Relaxed structures from a DFT study of an adlayer of CN on Si/Ti-terminated Ti5Si3(0001)

They can include metastable forms and reference structures, such as a clean host or a free molecule. Learned potentials proposed many of the starting structures, and made any amorphous part.

A slab (C15N15Si36Ti54, net moment 1 μB), relaxed in rev-vdW-DF2 with the first 48 atoms held:
120
Lattice="12.894 0 0 -6.447 11.1665 0 0 0 25" pbc="T T F"
Si 6.447 0.807 6
Si 2.525 1.458 6
Si 10.369 1.458 6
Ti 0 1.858 6
Ti 4.838 2.793 6
Ti 8.056 2.793 6
Si 0 4.529 6
Si 3.922 5.18 6
Si 8.972 5.18 6
Ti 6.447 5.58 6
Ti -1.609 6.515 6
Ti 1.609 6.515 6
Si 6.447 8.251 6
Si -2.525 8.902 6
Si 2.525 8.902 6
Ti 0 9.303 6
Ti -4.838 10.237 6
Ti 4.838 10.237 6
Ti 4.298 0 7.276
Ti 8.596 0 7.276
Ti -2.149 3.722 7.276
Ti 2.149 3.722 7.276
Ti -4.298 7.444 7.276
Ti 4.298 7.444 7.276
Ti 1.609 0.929 8.552
Ti 11.285 0.929 8.552
Ti 6.447 1.864 8.552
Si 3.922 2.264 8.552
Si 8.972 2.264 8.552
Si 0 2.915 8.552
Ti 4.838 4.651 8.552
Ti 8.056 4.651 8.552
Ti 0 5.586 8.552
Si -2.525 5.987 8.552
Si 2.525 5.987 8.552
Si 6.447 6.637 8.552
Ti -1.609 8.373 8.552
Ti 1.609 8.373 8.552
Ti 6.447 9.308 8.552
Si -3.922 9.709 8.552
Si 3.922 9.709 8.552
Si 0 10.36 8.552
Ti 4.298 0 9.829
Ti 8.596 0 9.829
Ti -2.149 3.722 9.829
Ti 2.149 3.722 9.829
Ti -4.298 7.444 9.829
Ti 4.298 7.444 9.829
Ti 4.886 10.371 10.879
Ti -0.006 1.863 11.044
Ti 6.478 5.487 11.046
Ti -1.544 6.569 10.955
Ti 1.64 6.565 10.995
Si 6.401 8.294 11.009
Ti -4.844 10.261 11.038
Si 2.521 1.514 11.145
Ti 7.981 2.885 11.085
Si 0.031 4.57 11.067
Si 3.845 5.133 11.09
Si 9.074 5.248 11.139
Ti 0.027 9.209 11.107
Si 6.474 0.712 11.191
Si 10.352 1.535 11.184
Ti 4.938 2.805 11.173
Si -2.592 8.885 11.172
Si 2.649 8.943 11.194
Ti -2.291 11.11 12.392
Ti 8.242 7.346 12.495
Ti 1.867 3.65 12.648
Ti -1.88 3.793 12.567
N 6.432 3.984 12.618
Ti 4.781 7.053 12.555
Ti 2.314 11.09 12.611
C 6.13 5.257 13.229
Si 2.719 5.996 13.198
Si 9.185 2.267 13.279
Si -2.468 6.301 13.271
Ti 5.72 9.664 13.36
Si -0.196 10.288 13.371
Si 3.894 2.178 13.467
Ti 0.061 6.083 13.456
Si -4.357 9.613 13.565
Ti 1.541 0.99 13.665
Ti 11.476 1.196 13.705
Ti 8.28 4.689 13.676
Ti 6.659 1.877 13.763
Ti 2.32 8.456 13.852
Ti -2.1 8.64 13.998
N 4.271 8.369 14.156
N 3.479 0.624 14.312
N -2.753 4.826 14.294
N 7.377 0.07 14.383
C 5.527 7.931 14.373
C -2.506 10.553 14.431
N 0.988 4.543 14.477
C -1.406 4.816 14.464
C -3.72 7.561 14.516
N 12.823 0.036 14.57
Ti 4.215 4.372 14.588
C 2.302 4.667 14.558
N 8.113 6.753 14.568
Si 6.432 6.419 14.713
C -5.549 10.366 14.727
C 1.971 10.388 14.675
C -0.259 8.017 14.765
Si -0.307 3.422 15.05
N 0.852 7.561 15.004
C 7.542 3.11 15.218
Si 3.637 10.881 15.192
C 5.244 2.358 15.302
C 1.364 2.024 15.583
C 11.298 2.27 15.792
N 7.697 4.161 15.766
N 10.532 1.337 15.862
N 4.673 3.007 16.142
C 5.415 5.856 16.161
N 0.893 2.728 16.425
C 4.292 9.866 16.589
N 4.419 5.701 16.763
N 4.761 9.222 17.437

A slab (C15N15Si36Ti54, net moment 1 μB), relaxed in rev-vdW-DF2 with the first 48 atoms held:
120
Lattice="12.894 0 0 -6.447 11.1665 0 0 0 25" pbc="T T F"
Si 6.447 0.807 6
Si 2.525 1.458 6
Si 10.369 1.458 6
Ti 0 1.858 6
Ti 4.838 2.793 6
Ti 8.056 2.793 6
Si 0 4.529 6
Si 3.922 5.18 6
Si 8.972 5.18 6
Ti 6.447 5.58 6
Ti -1.609 6.515 6
Ti 1.609 6.515 6
Si 6.447 8.251 6
Si -2.525 8.902 6
Si 2.525 8.902 6
Ti 0 9.303 6
Ti -4.838 10.237 6
Ti 4.838 10.237 6
Ti 4.298 0 7.276
Ti 8.596 0 7.276
Ti -2.149 3.722 7.276
Ti 2.149 3.722 7.276
Ti -4.298 7.444 7.276
Ti 4.298 7.444 7.276
Ti 1.609 0.929 8.552
Ti 11.285 0.929 8.552
Ti 6.447 1.864 8.552
Si 3.922 2.264 8.552
Si 8.972 2.264 8.552
Si 0 2.915 8.552
Ti 4.838 4.651 8.552
Ti 8.056 4.651 8.552
Ti 0 5.586 8.552
Si -2.525 5.987 8.552
Si 2.525 5.987 8.552
Si 6.447 6.637 8.552
Ti -1.609 8.373 8.552
Ti 1.609 8.373 8.552
Ti 6.447 9.308 8.552
Si -3.922 9.709 8.552
Si 3.922 9.709 8.552
Si 0 10.36 8.552
Ti 4.298 0 9.829
Ti 8.596 0 9.829
Ti -2.149 3.722 9.829
Ti 2.149 3.722 9.829
Ti -4.298 7.444 9.829
Ti 4.298 7.444 9.829
Ti -1.504 6.575 10.923
Ti 1.548 6.572 10.95
Ti 4.842 10.32 10.89
Ti 0.029 1.769 11.043
Si 0.018 4.532 11.044
Si 6.415 8.283 10.972
Si 10.385 1.511 11.128
Si 3.799 5.203 11.144
Ti 6.432 5.495 11.066
Ti -4.834 10.242 11.069
Si 6.495 0.789 11.155
Si 2.559 1.47 11.174
Ti 4.907 2.878 11.156
Si 9.072 5.244 11.151
Si -2.574 8.906 11.163
Si 2.593 8.929 11.158
Ti 0.004 9.303 11.165
Ti 8.005 2.897 11.27
Ti 4.327 0 12.382
Ti -1.834 3.709 12.544
Ti 2.321 11.123 12.538
Ti 1.869 3.651 12.557
Ti 4.712 7.308 12.606
N 6.422 4.032 12.709
Ti 8.044 7.238 12.651
Si -2.584 6.193 13.125
C 6.339 5.446 13.243
Si 2.64 6.152 13.202
Ti 6.122 9.722 13.164
Si 3.782 2.153 13.365
Si 9.305 2.226 13.509
Ti 0.015 5.816 13.488
Ti 1.608 8.436 13.601
Si -0.138 10.281 13.584
Ti 11.546 1.053 13.682
Ti 6.614 1.898 13.665
Ti 8.434 4.684 13.741
Ti 1.754 0.7 13.753
Ti 4.422 4.496 13.783
Ti -2.036 8.478 13.788
N 4.565 8.743 14.161
Si -4.455 9.326 14.209
C -3.028 10.526 14.163
N 7.501 0.226 14.359
C 2.481 4.621 14.388
C -2.531 4.685 14.375
C 5.63 7.964 14.42
N -1.709 10.425 14.447
N 1.167 4.399 14.454
N -1.206 4.492 14.502
C 1.871 10.254 14.501
C -3.775 7.609 14.594
N 8.195 6.613 14.723
N 6.36 11.124 14.749
C -0.417 7.728 14.796
Si 3.766 10.259 14.849
Si 6.467 6.467 14.913
C 5.05 2.605 15.025
C 8.368 2.782 15.044
Si -0.039 3.168 14.981
N 0.672 7.239 15.082
C -5.732 10.271 15.207
C 1.689 1.805 15.606
N 7.553 3.494 15.554
C 11.526 2.168 15.843
N 4.635 3.46 15.759
N 10.642 1.384 15.96
N 1.231 2.588 16.379
C 6.021 5.903 16.596
C 4.091 9.855 16.625
N 5.762 5.734 17.718
N 4.319 9.508 17.712

A slab (C16N16Si36Ti54, net moment 1 μB), relaxed in rev-vdW-DF2 with the first 48 atoms held:
122
Lattice="12.894 0 0 -6.447 11.1665 0 0 0 25" pbc="T T F"
Si 6.447 0.807 6
Si 2.525 1.458 6
Si 10.369 1.458 6
Ti 0 1.858 6
Ti 4.838 2.793 6
Ti 8.056 2.793 6
Si 0 4.529 6
Si 3.922 5.18 6
Si 8.972 5.18 6
Ti 6.447 5.58 6
Ti -1.609 6.515 6
Ti 1.609 6.515 6
Si 6.447 8.251 6
Si -2.525 8.902 6
Si 2.525 8.902 6
Ti 0 9.303 6
Ti -4.838 10.237 6
Ti 4.838 10.237 6
Ti 4.298 0 7.276
Ti 8.596 0 7.276
Ti -2.149 3.722 7.276
Ti 2.149 3.722 7.276
Ti -4.298 7.444 7.276
Ti 4.298 7.444 7.276
Ti 1.609 0.929 8.552
Ti 11.285 0.929 8.552
Ti 6.447 1.864 8.552
Si 3.922 2.264 8.552
Si 8.972 2.264 8.552
Si 0 2.915 8.552
Ti 4.838 4.651 8.552
Ti 8.056 4.651 8.552
Ti 0 5.586 8.552
Si -2.525 5.987 8.552
Si 2.525 5.987 8.552
Si 6.447 6.637 8.552
Ti -1.609 8.373 8.552
Ti 1.609 8.373 8.552
Ti 6.447 9.308 8.552
Si -3.922 9.709 8.552
Si 3.922 9.709 8.552
Si 0 10.36 8.552
Ti 4.298 0 9.829
Ti 8.596 0 9.829
Ti -2.149 3.722 9.829
Ti 2.149 3.722 9.829
Ti -4.298 7.444 9.829
Ti 4.298 7.444 9.829
Ti -1.524 6.546 10.942
Ti 1.428 6.605 10.863
Si 6.434 8.31 10.917
Ti 4.806 10.318 10.896
Ti 6.448 5.515 11.014
Ti -4.752 10.258 10.97
Ti 0.022 1.741 11.051
Ti 4.921 2.9 11.136
Si 0.007 4.49 11.081
Si 3.777 5.242 11.119
Si -2.538 8.909 11.138
Ti 0.011 9.32 11.142
Si 6.505 0.799 11.151
Si 2.596 1.478 11.184
Si 10.362 1.499 11.155
Ti 7.994 2.909 11.204
Si 9.062 5.254 11.155
Si 2.598 8.902 11.243
Ti 4.375 0.003 12.411
Ti -1.953 3.752 12.506
Ti 1.865 3.566 12.591
N 6.374 4.069 12.618
Ti 2.328 11.079 12.643
Ti 4.799 7.329 12.713
Ti 7.91 7.285 12.7
Si 2.548 6.214 13.005
Ti 6.452 9.971 12.955
C 6.292 5.549 13.168
Si -2.547 6.189 13.196
Si 3.858 2.2 13.395
Si 9.238 2.192 13.503
Ti 0.08 5.699 13.607
Si -0.165 10.163 13.584
Ti 11.506 1.129 13.668
Ti 6.532 2.056 13.673
Ti 8.209 4.681 13.665
Ti 1.895 0.726 13.794
Ti 4.452 4.651 13.8
Ti -2.112 8.472 13.768
Ti 1.771 8.433 13.893
N 5.182 8.931 13.964
C -2.997 10.418 14.142
C 2.448 4.788 14.231
C 6.29 8.213 14.219
Si -4.465 9.278 14.347
N 7.342 0.348 14.404
N 10.077 4.718 14.355
C -1.543 4.862 14.388
Si 3.831 9.93 14.502
N -1.684 10.376 14.478
N 1.228 4.357 14.591
C 3.428 7.381 14.631
C -3.791 7.478 14.614
C 1.429 10.337 14.637
N 12.81 0.053 14.703
N 8.164 6.509 14.707
C -0.482 7.718 14.821
N 4.431 6.636 14.874
Si 0.791 2.748 15.012
C 8.314 2.79 15.008
Si 6.36 6.587 15.028
C 5.025 2.815 15.051
C -5.652 10.438 15.144
N 0.554 7.203 15.191
N 7.483 3.511 15.493
C -0.894 2.554 15.726
C 2.148 1.545 15.75
N 4.607 3.682 15.78
N 10.962 2.022 15.899
C 4.012 10.055 16.338
N 1.868 2.347 16.608
C 6.354 6.078 16.791
N 4.173 10.122 17.491
N 6.412 5.864 17.934

A slab (C16N16Si36Ti54, net moment 1 μB), relaxed in rev-vdW-DF2 with the first 48 atoms held:
122
Lattice="12.894 0 0 -6.447 11.1665 0 0 0 25" pbc="T T F"
Si 6.447 0.807 6
Si 2.525 1.458 6
Si 10.369 1.458 6
Ti 0 1.858 6
Ti 4.838 2.793 6
Ti 8.056 2.793 6
Si 0 4.529 6
Si 3.922 5.18 6
Si 8.972 5.18 6
Ti 6.447 5.58 6
Ti -1.609 6.515 6
Ti 1.609 6.515 6
Si 6.447 8.251 6
Si -2.525 8.902 6
Si 2.525 8.902 6
Ti 0 9.303 6
Ti -4.838 10.237 6
Ti 4.838 10.237 6
Ti 4.298 0 7.276
Ti 8.596 0 7.276
Ti -2.149 3.722 7.276
Ti 2.149 3.722 7.276
Ti -4.298 7.444 7.276
Ti 4.298 7.444 7.276
Ti 1.609 0.929 8.552
Ti 11.285 0.929 8.552
Ti 6.447 1.864 8.552
Si 3.922 2.264 8.552
Si 8.972 2.264 8.552
Si 0 2.915 8.552
Ti 4.838 4.651 8.552
Ti 8.056 4.651 8.552
Ti 0 5.586 8.552
Si -2.525 5.987 8.552
Si 2.525 5.987 8.552
Si 6.447 6.637 8.552
Ti -1.609 8.373 8.552
Ti 1.609 8.373 8.552
Ti 6.447 9.308 8.552
Si -3.922 9.709 8.552
Si 3.922 9.709 8.552
Si 0 10.36 8.552
Ti 4.298 0 9.829
Ti 8.596 0 9.829
Ti -2.149 3.722 9.829
Ti 2.149 3.722 9.829
Ti -4.298 7.444 9.829
Ti 4.298 7.444 9.829
Ti -1.498 6.565 10.908
Ti 1.449 6.589 10.879
Si 6.443 8.303 10.928
Ti 4.807 10.306 10.9
Si -0.002 4.506 11.032
Ti 6.43 5.509 11.048
Ti -4.754 10.27 10.979
Ti 0.028 1.725 11.057
Ti 4.917 2.893 11.141
Si 3.787 5.234 11.137
Si 9.055 5.253 11.137
Si -2.546 8.913 11.139
Si 6.508 0.792 11.158
Si 2.591 1.484 11.197
Si 10.364 1.492 11.155
Ti 8.005 2.908 11.243
Ti 0.004 9.301 11.17
Si 2.6 8.9 11.267
Ti 4.359 0.016 12.424
Ti 1.851 3.615 12.534
Ti -1.863 3.709 12.525
N 6.415 4.08 12.686
Ti 4.785 7.32 12.704
Ti 7.935 7.285 12.723
Ti 2.338 11.082 12.674
Si 2.529 6.197 13.046
Ti 6.465 9.96 12.967
Si -2.656 6.193 13.077
C 6.342 5.488 13.222
Si 3.837 2.218 13.375
Ti -0.041 5.848 13.442
Si 9.264 2.232 13.518
Si -0.174 10.181 13.601
Ti 11.475 1.063 13.692
Ti 6.554 2.066 13.66
Ti 4.369 4.665 13.818
Ti 8.381 4.702 13.767
Ti -2.114 8.453 13.767
Ti 1.883 0.758 13.878
Ti 1.772 8.426 13.933
N 5.192 8.912 13.961
C -3.016 10.411 14.142
C 6.293 8.175 14.197
C -2.566 4.708 14.346
C 2.406 4.694 14.301
N 7.359 0.356 14.411
N 1.111 4.434 14.402
Si -4.474 9.292 14.423
N -1.248 4.513 14.462
N -1.698 10.375 14.48
C 3.426 7.352 14.623
Si 3.854 9.886 14.58
N 12.809 0.056 14.705
C -3.807 7.545 14.679
C 1.42 10.331 14.654
N 8.211 6.526 14.762
C -0.514 7.683 14.826
Si -0.095 3.17 14.903
N 4.435 6.61 14.866
Si 6.38 6.547 15.021
C 5.044 2.806 15.051
C 8.339 2.789 15.054
N 0.535 7.197 15.197
C -5.67 10.443 15.172
N 7.532 3.515 15.557
C 1.286 2.267 15.846
N 4.627 3.637 15.81
C 11.476 2.236 15.869
N 2.211 1.545 15.96
N 10.592 1.467 16.02
C 4.059 9.78 16.415
C 6.343 6.053 16.789
N 4.261 9.604 17.549
N 6.382 5.847 17.934

A slab (C16N16Si36Ti54, net moment 1 μB), relaxed in rev-vdW-DF2 with the first 48 atoms held:
122
Lattice="12.894 0 0 -6.447 11.1665 0 0 0 25" pbc="T T F"
Si 6.447 0.807 6
Si 2.525 1.458 6
Si 10.369 1.458 6
Ti 0 1.858 6
Ti 4.838 2.793 6
Ti 8.056 2.793 6
Si 0 4.529 6
Si 3.922 5.18 6
Si 8.972 5.18 6
Ti 6.447 5.58 6
Ti -1.609 6.515 6
Ti 1.609 6.515 6
Si 6.447 8.251 6
Si -2.525 8.902 6
Si 2.525 8.902 6
Ti 0 9.303 6
Ti -4.838 10.237 6
Ti 4.838 10.237 6
Ti 4.298 0 7.276
Ti 8.596 0 7.276
Ti -2.149 3.722 7.276
Ti 2.149 3.722 7.276
Ti -4.298 7.444 7.276
Ti 4.298 7.444 7.276
Ti 1.609 0.929 8.552
Ti 11.285 0.929 8.552
Ti 6.447 1.864 8.552
Si 3.922 2.264 8.552
Si 8.972 2.264 8.552
Si 0 2.915 8.552
Ti 4.838 4.651 8.552
Ti 8.056 4.651 8.552
Ti 0 5.586 8.552
Si -2.525 5.987 8.552
Si 2.525 5.987 8.552
Si 6.447 6.637 8.552
Ti -1.609 8.373 8.552
Ti 1.609 8.373 8.552
Ti 6.447 9.308 8.552
Si -3.922 9.709 8.552
Si 3.922 9.709 8.552
Si 0 10.36 8.552
Ti 4.298 0 9.829
Ti 8.596 0 9.829
Ti -2.149 3.722 9.829
Ti 2.149 3.722 9.829
Ti -4.298 7.444 9.829
Ti 4.298 7.444 9.829
Ti -1.49 6.539 10.936
Ti 1.442 6.604 10.869
Si 6.432 8.305 10.921
Ti 4.804 10.316 10.9
Ti 0.022 1.736 11.042
Ti 6.431 5.511 11.029
Ti -4.751 10.251 10.975
Si 0.014 4.49 11.065
Si 3.776 5.238 11.131
Si 9.045 5.244 11.116
Si -2.535 8.902 11.135
Ti 0.01 9.315 11.15
Si 6.51 0.8 11.158
Si 2.592 1.474 11.19
Si 10.36 1.497 11.159
Ti 4.921 2.895 11.155
Ti 7.998 2.908 11.239
Si 2.599 8.908 11.261
Ti -2.072 11.163 12.414
Ti -1.91 3.739 12.491
Ti 1.839 3.558 12.597
N 6.386 4.081 12.649
Ti 4.767 7.323 12.707
Ti 7.886 7.298 12.729
Ti 2.335 11.1 12.663
Si 2.514 6.193 13.025
Ti 6.446 9.95 12.962
Si -2.69 6.18 13.067
C 6.309 5.535 13.185
Si 3.851 2.192 13.403
Si 9.278 2.233 13.557
Ti 0.005 5.697 13.572
Si -0.162 10.162 13.587
Ti 11.501 1.101 13.666
Ti 6.564 2.079 13.686
Ti 8.296 4.705 13.73
Ti 1.889 0.715 13.796
Ti 4.438 4.65 13.803
Ti -2.1 8.417 13.757
Ti 1.754 8.421 13.91
N 5.155 8.922 13.962
C -2.999 10.391 14.134
C 2.439 4.756 14.245
C 6.258 8.198 14.217
N 7.35 0.351 14.408
N -1.407 4.523 14.41
C -2.675 4.673 14.355
Si -4.466 9.282 14.389
Si 3.819 9.925 14.527
N -1.686 10.339 14.462
N 1.194 4.354 14.564
C 3.41 7.364 14.632
C 1.421 10.329 14.646
N 12.799 0.036 14.696
C -3.831 7.537 14.663
N 8.173 6.525 14.755
C -0.5 7.647 14.807
N 4.415 6.618 14.864
Si 0.751 2.756 15.049
C 5.004 2.805 15.045
Si 6.357 6.572 15.035
C 8.34 2.82 15.066
N 0.543 7.15 15.188
C -5.675 10.427 15.163
N 7.445 3.494 15.502
C 2.147 1.56 15.732
C -0.902 2.442 15.795
N 4.593 3.661 15.788
N 10.962 1.886 15.929
C 4.003 9.995 16.366
N 1.882 2.372 16.587
C 6.318 6.065 16.8
N 4.174 10.008 17.518
N 6.355 5.846 17.942

A slab (C16N16Si36Ti54, net moment 1 μB), relaxed in rev-vdW-DF2 with the first 48 atoms held:
122
Lattice="12.894 0 0 -6.447 11.1665 0 0 0 25" pbc="T T F"
Si 6.447 0.807 6
Si 2.525 1.458 6
Si 10.369 1.458 6
Ti 0 1.858 6
Ti 4.838 2.793 6
Ti 8.056 2.793 6
Si 0 4.529 6
Si 3.922 5.18 6
Si 8.972 5.18 6
Ti 6.447 5.58 6
Ti -1.609 6.515 6
Ti 1.609 6.515 6
Si 6.447 8.251 6
Si -2.525 8.902 6
Si 2.525 8.902 6
Ti 0 9.303 6
Ti -4.838 10.237 6
Ti 4.838 10.237 6
Ti 4.298 0 7.276
Ti 8.596 0 7.276
Ti -2.149 3.722 7.276
Ti 2.149 3.722 7.276
Ti -4.298 7.444 7.276
Ti 4.298 7.444 7.276
Ti 1.609 0.929 8.552
Ti 11.285 0.929 8.552
Ti 6.447 1.864 8.552
Si 3.922 2.264 8.552
Si 8.972 2.264 8.552
Si 0 2.915 8.552
Ti 4.838 4.651 8.552
Ti 8.056 4.651 8.552
Ti 0 5.586 8.552
Si -2.525 5.987 8.552
Si 2.525 5.987 8.552
Si 6.447 6.637 8.552
Ti -1.609 8.373 8.552
Ti 1.609 8.373 8.552
Ti 6.447 9.308 8.552
Si -3.922 9.709 8.552
Si 3.922 9.709 8.552
Si 0 10.36 8.552
Ti 4.298 0 9.829
Ti 8.596 0 9.829
Ti -2.149 3.722 9.829
Ti 2.149 3.722 9.829
Ti -4.298 7.444 9.829
Ti 4.298 7.444 9.829
Ti 1.442 6.599 10.867
Si 6.438 8.306 10.928
Ti 4.805 10.319 10.887
Si -0.007 4.513 11.027
Ti -1.548 6.556 10.963
Ti -4.766 10.267 10.97
Ti 0.019 1.732 11.065
Ti 8.016 2.89 11.077
Si 3.788 5.231 11.138
Ti 6.436 5.504 11.051
Si 6.516 0.791 11.174
Si 2.581 1.485 11.182
Si 10.347 1.506 11.197
Ti 4.938 2.888 11.231
Si 9.047 5.249 11.159
Si -2.556 8.915 11.154
Ti 0.002 9.299 11.187
Si 2.604 8.896 11.264
Ti 4.359 0.02 12.417
Ti 1.846 3.628 12.536
Ti -1.853 3.728 12.539
N 6.353 4.079 12.711
Ti 4.807 7.328 12.719
Ti 7.95 7.263 12.688
Ti 2.346 11.062 12.679
Si 2.545 6.229 13.027
Ti 6.437 9.973 12.96
C 6.306 5.478 13.229
Si -2.617 6.175 13.225
Si 9.204 2.246 13.326
Si 3.831 2.209 13.449
Ti -0.022 5.946 13.386
Si -0.179 10.192 13.616
Ti 11.429 1.105 13.709
Ti 8.287 4.602 13.742
Ti 1.846 0.76 13.774
Ti 6.637 2.064 13.788
Ti 4.324 4.684 13.826
Ti -2.153 8.475 13.782
Ti 1.788 8.434 13.948
N 5.22 8.907 13.991
C 6.335 8.184 14.219
C -3.034 10.456 14.158
N -2.714 4.71 14.337
C 2.365 4.727 14.302
N 7.391 0.354 14.433
N 1.062 4.503 14.361
C -1.374 4.65 14.449
Si -4.502 9.282 14.375
N -1.713 10.395 14.482
C 3.439 7.36 14.634
C -3.777 7.455 14.629
Si 3.872 9.875 14.594
N 12.795 0.085 14.685
N 8.196 6.487 14.733
C 1.427 10.32 14.662
C -0.534 7.72 14.834
N 4.448 6.621 14.885
Si -0.16 3.345 15.04
Si 6.38 6.533 15.013
C 4.81 2.789 15.052
C -5.646 10.496 15.139
N 0.529 7.26 15.195
C 7.661 3.454 15.416
C 1.632 1.962 15.559
C 11.427 2.246 15.843
N 4.635 3.706 15.808
N 10.482 1.536 15.871
N 7.349 2.615 16.184
N 1.152 2.748 16.318
C 4.094 9.836 16.428
C 6.377 6.034 16.78
N 4.321 9.713 17.565
N 6.448 5.838 17.925
